Relaxed surfaces of AlGaO3 (C2/m)

Miller indices refer to the conventional cell with roughly a = 12.1 Å, b = 3.0 Å, c = 5.7 Å, beta = 103.5°. A slab's termination, or an adsorbate's site, needn't be the most stable one. Unless it was free, the lattice is the bulk crystal's, which may come from another functional.

A (100) slab (6 Al, 6 Ga and 18 O atoms), relaxed in r2SCAN+rVV10:
30
Lattice="2.9809 0 0 0 5.6931 0 0 0 29.6855" pbc="T T F"
O 0 3.045 7.006
O 0 5.584 7.029
Ga 1.49 4.311 7.258
Al 0 1.473 7.856
O 1.49 1.489 8.823
O 1.49 4.287 9.167
Al 0 4.321 10.093
Ga 1.49 1.399 10.794
O 0 0.184 10.889
O 0 2.787 10.995
O 1.49 1.572 12.837
Ga 0 2.962 13.018
O 1.49 4.195 12.95
Al 1.49 0.051 13.779
O 0 0.094 14.721
O 0 2.851 14.965
Al 1.49 2.893 15.906
O 1.49 4.442 16.735
Ga 0 5.676 16.668
O 1.49 1.372 16.848
O 0 0.157 18.691
O 0 2.76 18.797
Ga 1.49 1.546 18.892
Al 0 4.316 19.593
O 1.49 4.351 20.518
O 1.49 1.455 20.863
Al 0 1.471 21.829
Ga 1.49 4.326 22.427
O 0 3.054 22.657
O 0 5.592 22.679

A (11-2) slab (10 Al, 10 Ga and 30 O atoms), relaxed in r2SCAN+rVV10:
50
Lattice="6.2093 0 0 2.7211 7.7814 0 0 0 24.2423" pbc="T T F"
O 7.689 4.384 7.837
O 6.164 0.048 7.915
O 2.605 1.46 7.921
O 6.638 6.606 7.893
O 4.872 2.715 8.118
O 3.963 5.234 8.114
Ga 4.342 0.716 8.182
Ga 3.031 3.326 8.198
Al 2.193 6.074 8.154
Al 5.925 4.976 8.278
Al 1.292 0.732 8.886
O 0.858 2.137 9.913
O 5.685 4.627 10.043
O 2.148 6.071 9.979
O 4.481 0.882 10.063
Ga 5.204 2.663 10.103
O 3.299 3.476 10.118
O 4.544 7.291 10.081
Ga 3.915 5.431 10.166
Al 7.69 7.3 11.033
Al 1.976 2.833 11.1
O 5.392 2.872 12.015
Ga 4.57 7.532 11.98
O 6.196 0.175 12.144
O 1.586 4.246 12.098
O 4.103 5.51 12.118
O 6.399 6.692 12.125
O 2.389 1.549 12.228
Ga 5.932 4.67 12.262
Al 5.805 1.587 13.142
Al 2.812 4.902 13.209
O 4.483 0.944 14.124
Ga 2.577 1.758 14.14
Ga 6.587 6.771 14.076
O 3.301 3.538 14.179
O 5.959 4.911 14.162
O 4.817 7.575 14.2
O 6.924 2.284 14.329
O 2.145 6.131 14.263
Al 6.489 3.689 15.356
Ga 4.75 1.094 16.045
Al 4.577 7.226 15.965
O 2.91 1.706 16.124
Ga 3.44 3.704 16.06
Al 8.31 6.128 16.088
O 6.539 6.968 16.128
O 5.177 2.961 16.322
O 1.617 4.373 16.327
O 3.864 5.596 16.349
O 0.093 0.037 16.406

A (20-1) slab (6 Al, 6 Ga and 18 O atoms), relaxed in r2SCAN+rVV10:
30
Lattice="2.9809 0 0 1.4905 7.2612 0 0 0 27.7257" pbc="T T F"
O 1.49 6.406 7.745
Ga 1.49 0.01 8.237
O 1.49 1.851 8.175
O 2.981 4.265 8.612
Al 2.981 2.559 8.903
Al 1.49 5.16 9.325
O 2.981 6.428 9.963
O 2.981 1.627 10.461
O 1.49 3.965 10.705
Ga 1.49 0.563 11.396
Ga 2.981 3.292 11.725
O 1.49 7.15 12.415
O 1.49 2.255 12.639
O 2.981 4.833 12.87
Al 1.49 5.643 13.3
Al 1.49 2.158 14.426
O 2.981 2.969 14.855
O 1.49 5.546 15.087
O 1.49 0.651 15.311
Ga 2.981 4.509 16
Ga 1.49 7.238 16.33
O 1.49 3.837 17.021
O 2.981 6.175 17.265
O 2.981 1.374 17.763
Al 1.49 2.641 18.401
Al 2.981 5.242 18.823
O 2.981 3.536 19.113
Ga 2.981 0.53 19.489
O 1.49 5.95 19.55
O 1.49 1.395 19.981

A (001) slab (6 Al, 6 Ga and 18 O atoms), relaxed in r2SCAN+rVV10:
30
Lattice="2.9809 0 0 1.4905 6.0278 0 0 0 29.7846" pbc="T T F"
O 1.49 3.898 7.097
O 1.49 0.388 7.64
Ga 1.49 2.321 7.904
Al 1.49 5.393 7.963
O 2.981 2.358 8.99
O 1.49 5.044 9.763
Al 2.981 1.926 10.662
O 1.49 1.069 10.882
Ga 2.981 5.174 10.986
O 2.981 3.327 11.741
O 1.49 5.367 12.483
Ga 1.49 3.514 13.189
O 1.49 1.566 13.492
Al 2.981 0.637 13.725
O 2.981 3.811 14.363
O 2.981 0.176 15.422
Al 2.981 3.35 16.06
O 1.49 2.421 16.293
Ga 1.49 0.473 16.595
O 2.981 4.647 17.302
O 2.981 0.659 18.043
Ga 1.49 4.84 18.799
O 1.49 2.918 18.903
Al 2.981 2.061 19.122
O 2.981 4.971 20.022
O 2.981 1.629 20.795
Al 2.981 4.621 21.822
Ga 1.49 1.665 21.881
O 1.49 3.598 22.144
O 1.49 0.089 22.687

A (310) slab (10 Al, 10 Ga and 30 O atoms), relaxed in r2SCAN+rVV10:
50
Lattice="5.6931 0 0 -1.407 7.3721 0 0 0 25.9248" pbc="T T F"
O 5.132 0.07 7.077
O 0.826 2.82 7.214
O 3.837 4.28 7.27
Al 2.32 3.543 7.78
Ga 0.164 1.332 8.149
Ga 3.023 6.141 8.102
Al -0.317 4.186 8.254
O 1.419 5.046 8.311
O 2.756 2.767 9.336
O 1.285 0.444 9.403
O -0.264 2.81 9.436
O 4.213 0.134 9.525
O 4.207 5.29 9.485
Al 2.821 1.102 9.949
Ga 2.991 4.22 10.597
Ga 4.36 6.933 10.631
Al 0.03 2.752 11.154
O 2.888 0.967 11.726
O 1.574 3.444 11.659
O 2.955 5.853 11.743
O -0.024 1.117 11.836
O -0.072 6.017 11.799
O 4.253 3.518 11.863
Al 1.467 6.673 12.33
Ga 2.737 2.487 12.896
Ga 4.428 5.165 13.029
Al 0.005 0.979 13.594
O 1.544 1.636 14.125
O 2.912 4.134 14.062
O 1.496 6.535 14.089
O 4.21 1.799 14.182
O 4.277 6.685 14.199
O -0.102 4.208 14.266
Al 1.442 4.9 14.771
Ga 2.805 0.719 15.293
Ga 4.174 3.432 15.327
Al 4.344 6.55 15.976
O 4.359 0.146 16.4
O 2.958 2.362 16.44
O 1.736 4.842 16.489
O 0.187 7.209 16.522
O 4.409 4.885 16.589
O 0.053 2.606 17.614
Al 1.79 3.466 17.671
Ga 4.142 1.511 17.823
Ga 1.308 6.32 17.776
Al 4.846 4.109 18.145
O 3.329 3.373 18.655
O 0.646 4.832 18.711
O 3.44 0.21 18.848

A (401) slab (10 Al, 10 Ga and 30 O atoms), relaxed in r2SCAN+rVV10:
50
Lattice="2.9809 0 0 1.4905 14.072 0 0 0 27.0071" pbc="T T F"
O 2.981 10.328 6.284
Al 1.49 10.747 6.917
O 1.49 12.575 7.209
Ga 2.981 13.631 7.776
O 2.981 0.86 8.121
O 1.49 9.857 8.637
O 2.981 3.802 9.33
Al 2.981 2.008 9.459
O 2.981 12.869 9.56
Ga 2.981 10.016 9.774
Ga 1.49 4.835 10.061
O 1.49 1.668 10.379
O 2.981 6.099 10.424
Al 1.49 12.698 10.436
O 1.49 10.985 10.811
O 2.981 8.954 11.493
O 1.49 4.079 11.811
Al 2.981 7.189 11.817
O 1.49 13.77 11.792
Ga 1.49 0.858 12.163
Ga 1.49 10.153 12.528
Al 2.981 3.762 12.674
O 1.49 6.944 12.752
O 2.981 2.002 12.915
O 2.981 11.222 13.056
O 2.981 4.951 13.951
O 1.49 0.099 14.092
O 1.49 9.229 14.255
Al 2.981 12.41 14.333
Ga 1.49 6.02 14.479
Ga 2.981 1.242 14.844
O 1.49 2.403 15.215
Al 2.981 8.984 15.19
O 1.49 12.093 15.196
O 2.981 7.219 15.514
O 1.49 5.188 16.196
O 2.981 0.433 16.628
Al 1.49 3.474 16.571
O 2.981 10.073 16.583
Ga 1.49 11.337 16.946
Ga 2.981 6.157 17.233
O 2.981 3.304 17.447
Al 1.49 0.093 17.548
O 2.981 12.371 17.677
O 1.49 6.316 18.37
O 1.49 1.241 18.886
Ga 2.981 2.541 19.231
O 1.49 3.598 19.799
Al 1.49 5.426 20.091
O 2.981 5.845 20.723

A (110) slab (8 Al, 8 Ga and 24 O atoms), relaxed in r2SCAN+rVV10:
40
Lattice="5.6931 0 0 -1.407 6.0478 0 0 0 25.4412" pbc="T T F"
O 3.888 5.75 7.293
Ga 4.262 1.306 7.688
O 1.49 3.625 7.804
O 4.351 3.128 7.901
O 2.634 0.676 7.976
Al 3.026 4.324 8.064
Al 1.081 0.078 8.371
O -0.054 1.294 9.098
Ga 0.32 3.23 9.133
O 2.959 4.895 9.811
O -0.084 5.029 9.756
Ga 4.367 0.646 10.485
O 4.294 2.553 10.845
O 1.332 2.846 10.766
Al 2.887 3.598 11.035
Al 0.05 5.547 11.45
O 3 0.27 11.733
O 0.009 0.489 11.827
Ga 0.112 2.469 12.174
O 2.925 4.117 12.734
O -0.046 4.305 12.707
Ga 2.767 5.953 13.267
O 4.277 1.886 13.614
O 1.286 2.105 13.708
Al 2.829 2.876 13.992
Al -0.008 4.825 14.406
O 4.278 5.87 14.596
O 1.547 5.576 14.676
Ga -0.08 1.729 14.957
O -0.08 3.527 15.63
O 2.963 3.393 15.685
O 4.34 1.081 16.344
Ga 2.559 5.193 16.308
Al 3.205 2.297 17.07
Al -0.147 4.099 17.377
O 1.652 1.698 17.465
O 4.221 5.295 17.541
O 1.389 4.797 17.637
Ga 0.024 1.069 17.753
O 4.685 2.673 18.148
